Relaxed crystal structures

SrZn5 (P6/mmm), relaxed in r2SCAN:
{"group": "P6/mmm", "cell": {"a": 5.475, "c": 4.198}, "sites": [["Sr", "1a", 0, 0, 0], ["Zn", "2c", "1/3", "2/3", 0], ["Zn", "3g", 0.5, 0, 0.5]]}

SrRh3B2 (P6/mmm), relaxed in r2SCAN:
{"group": "P6/mmm", "cell": {"a": 5.646, "c": 2.936}, "sites": [["Sr", "1a", 0, 0, 0], ["B", "2c", "1/3", "2/3", 0], ["Rh", "3g", 0.5, 0, 0.5]]}

SrIr3B2 (P6/mmm), relaxed in r2SCAN:
{"group": "P6/mmm", "cell": {"a": 5.692, "c": 2.933}, "sites": [["Sr", "1a", 0, 0, 0], ["B", "2c", "1/3", "2/3", 0], ["Ir", "3g", 0.5, 0, 0.5]]}

SrPd3Cu2 (P6/mmm), relaxed in PBEsol:
{"group": "P6/mmm", "cell": {"a": 5.387, "c": 4.063}, "sites": [["Sr", "1a", 0, 0, 0], ["Cu", "2c", "1/3", "2/3", 0], ["Pd", "3g", 0.5, 0, 0.5]]}

SrPd2Cu3 (P6/mmm), relaxed in PBEsol:
{"group": "P6/mmm", "cell": {"a": 5.198, "c": 4.195}, "sites": [["Sr", "1a", 0, 0, 0], ["Pd", "2c", "1/3", "2/3", 0], ["Cu", "3g", 0.5, 0, 0.5]]}

SrPt3B2 (P6/mmm), relaxed in r2SCAN:
{"group": "P6/mmm", "cell": {"a": 5.535, "c": 3.287}, "sites": [["Sr", "1a", 0, 0, 0], ["B", "2c", "1/3", "2/3", 0], ["Pt", "3g", 0.5, 0, 0.5]]}

SrPd3Be2 (P6/mmm), relaxed in PBEsol:
{"group": "P6/mmm", "cell": {"a": 5.55, "c": 3.442}, "sites": [["Sr", "1a", 0, 0, 0], ["Be", "2c", "1/3", "2/3", 0], ["Pd", "3g", 0.5, 0, 0.5]]}

SrPt3Be2 (P6/mmm), relaxed in PBEsol:
{"group": "P6/mmm", "cell": {"a": 5.529, "c": 3.465}, "sites": [["Sr", "1a", 0, 0, 0], ["Be", "2c", "1/3", "2/3", 0], ["Pt", "3g", 0.5, 0, 0.5]]}

SrMg2Pt3 (P6/mmm), relaxed in PBEsol:
{"group": "P6/mmm", "cell": {"a": 5.654, "c": 4.139}, "sites": [["Sr", "1a", 0, 0, 0], ["Mg", "2c", "1/3", "2/3", 0], ["Pt", "3g", 0.5, 0, 0.5]]}
